Relaxed surfaces of CrTa2S6 (P-31m)

Miller indices refer to the conventional cell with roughly a = 5.9 Å, c = 5.9 Å. A slab's termination, or an adsorbate's site, needn't be the most stable one. Unless it was free, the lattice is the bulk crystal's, which may come from another functional.

A (0001) slab (2 Cr, 12 S and 4 Ta atoms, net moment 4 μB), relaxed in r2SCAN+rVV10:
18
Lattice="5.8578 0 0 2.9293 5.0728 0 0 0 23.6975" pbc="T T F"
S 0.956 1.652 7.44
S 3.885 3.417 7.44
S 6.878 5.071 7.44
Ta 2.93 1.689 8.899
Ta 5.859 3.38 8.899
Cr 2.93 5.071 8.901
S 4.901 1.658 10.355
S 1.972 3.411 10.355
S 4.847 5.071 10.355
S 0.96 1.658 13.343
S 3.889 3.411 13.343
S 6.872 5.071 13.343
Ta 2.93 1.689 14.799
Ta 5.859 3.38 14.799
Cr 2.93 5.071 14.797
S 4.904 1.652 16.257
S 1.975 3.417 16.257
S 4.84 5.071 16.257
